Relaxed point defects in Ta2Sc5N8 (Immm)

Each is one defect in a periodic cell, named by the atoms that it adds and removes. Nearby atoms may have rearranged, and its site needn't be the most stable one. Unless it was free, the lattice is the bulk crystal's, which may come from another functional.

One interstitial He atom (HeN32Sc20Ta8), relaxed in r2SCAN with the lattice free:
61
Lattice="6.2333 -6.3241 0 6.2333 0 -8.9423 24.9333 0 -17.8845" pbc="T T T"
Sc 29.614 -1.575 -24.593
N 31.169 -3.161 -24.539
N 29.582 -4.607 -22.36
N 29.582 -1.715 -22.36
N 28.052 -3.161 -20.292
N 28.052 -6.321 -20.069
Sc 29.61 -4.74 -20.127
Sc 26.495 -1.581 -20.127
N 31.169 -6.323 -19.959
Ta 28.053 -6.317 -17.891
N 26.464 -4.873 -17.891
N 29.64 -4.873 -17.891
Sc 24.946 -3.161 -17.891
N 20.226 -1.431 -17.891
N 23.412 -1.431 -17.891
N 24.936 -6.323 -15.822
N 28.052 -6.321 -15.713
Sc 23.38 -4.746 -15.651
Sc 26.495 -4.74 -15.654
Sc 20.258 -1.576 -15.651
N 18.703 -3.161 -15.597
N 21.819 -3.161 -15.473
Sc 21.819 -6.323 -13.42
N 17.116 -4.607 -13.421
N 20.288 -4.606 -13.418
Ta 18.703 -3.161 -13.419
Ta 21.819 -3.161 -13.419
N 17.116 -1.715 -13.421
N 20.288 -1.715 -13.418
N 15.586 -3.161 -11.366
Sc 17.147 -4.746 -11.188
Sc 20.261 -4.74 -11.185
N 18.702 -3.161 -11.243
Sc 14.024 -1.576 -11.188
Sc 17.147 -1.576 -11.188
N 9.352 0 -11.126
N 18.702 -6.323 -11.017
Ta 18.703 -6.323 -8.948
N 13.992 -4.89 -8.948
N 17.178 -4.89 -8.948
Sc 12.458 -3.161 -8.948
He 15.586 -3.161 -8.949
N 7.764 -1.448 -8.948
N 10.94 -1.448 -8.948
Ta 9.353 -0.004 -8.948
N 12.469 -6.323 -6.88
N 9.352 0 -6.771
Sc 10.91 -4.74 -6.712
Sc 14.024 -4.745 -6.709
Sc 7.795 -1.581 -6.712
Sc 10.91 -1.581 -6.712
N 9.352 -3.161 -6.548
Sc 9.352 -6.323 -4.477
N 7.822 -4.607 -4.479
Ta 6.236 -3.161 -4.477
Ta 9.352 -3.161 -4.478
N 7.822 -1.715 -4.479
N 6.236 -3.161 -2.3
Sc 7.791 -4.746 -2.246
Sc 4.677 -1.581 -2.243
Ta 6.236 -6.323 -0.006
